Relaxed structures: Al0.25Ga0.75N/In0.1875Al0.8125N on ZnO(0001)

Each layer is strained to the substrate's lattice, and an alloy is one quasirandom cell.

A superlattice of the two layers (Al27Ga17In4N48), relaxed in r2SCAN:
96
Lattice="6.456 0 0 -3.228 5.5911 0 0 0 30.4983" pbc="T T T"
N 3.229 1.845 0.635
N -0.003 1.903 0.629
N -1.57 4.632 0.68
N 1.567 4.635 0.672
Ga 1.611 0.93 1.255
Ga 4.842 0.927 1.263
Al 0.002 3.717 1.266
Ga 3.223 3.714 1.251
N 1.648 0.948 3.214
N 4.808 0.906 3.233
N 0.036 3.737 3.167
N 3.192 3.698 3.23
Ga -0.001 1.862 3.792
Al 3.229 1.858 3.795
Ga -1.61 4.649 3.784
Al 1.611 4.65 3.781
N 0 1.861 5.746
N 3.228 1.856 5.701
N -1.61 4.654 5.747
N 1.61 4.654 5.69
Ga 1.616 0.93 6.346
Ga 4.839 0.923 6.336
Ga 0.006 3.724 6.346
Ga 3.221 3.721 6.325
N 1.579 0.948 8.319
N 4.877 0.945 8.31
N 0.002 3.686 8.313
N 3.225 3.726 8.289
Al -0.001 1.863 8.896
Ga 3.23 1.862 8.894
Ga -1.614 4.653 8.905
Ga 1.613 4.655 8.907
N -0.003 1.904 10.806
N 3.231 1.867 10.852
N -1.584 4.635 10.879
N 1.583 4.638 10.875
Ga 1.604 0.939 11.434
Ga 4.851 0.936 11.446
Al 0.002 3.716 11.438
Ga 3.225 3.725 11.481
N 0.037 3.734 13.34
N 4.818 0.919 13.412
N 1.638 0.961 13.392
N 3.192 3.706 13.47
Al 3.23 1.837 13.981
Ga -0.001 1.87 14.009
Ga -1.583 4.673 13.972
Al 1.585 4.672 13.972
N 3.227 1.71 15.87
N -1.48 4.738 15.922
N 1.476 4.738 15.863
N 0 1.867 15.999
Al 1.633 0.931 16.531
Al 4.822 0.923 16.519
Al 0.005 3.747 16.528
In 3.219 3.726 16.497
N 4.836 0.933 18.448
N 0.005 3.737 18.44
N 1.622 0.938 18.456
N 3.228 3.729 18.631
Al 0.001 1.874 19.012
Al -1.599 4.666 19.049
Al 3.23 1.86 19.073
Al 1.603 4.666 19.055
N 0 1.881 20.927
N -1.601 4.661 20.933
N 1.604 4.662 20.936
N 3.23 1.87 20.974
Al 1.608 0.92 21.479
Al 4.85 0.921 21.481
Al 0.001 3.752 21.51
Al 3.23 3.762 21.505
N 1.599 0.793 23.335
N 4.859 0.794 23.338
N 0.001 3.868 23.413
N 3.229 3.884 23.449
Al -1.592 4.685 24.046
Al 1.594 4.685 24.046
In 0.002 1.873 24.132
In 3.228 1.854 24.081
N -1.48 4.748 25.984
N 1.481 4.747 25.984
N 3.228 1.719 26.23
N 0 1.866 26.299
Al 0 3.771 26.705
In 3.228 3.774 26.699
Al 1.626 0.905 26.763
Al 4.83 0.905 26.761
N -0.001 3.746 28.634
N 1.612 0.903 28.675
N 4.843 0.903 28.671
N 3.228 3.731 28.839
Al 3.229 1.838 29.243
Al -0.002 1.863 29.204
Al -1.6 4.655 29.286
Al 1.599 4.656 29.283
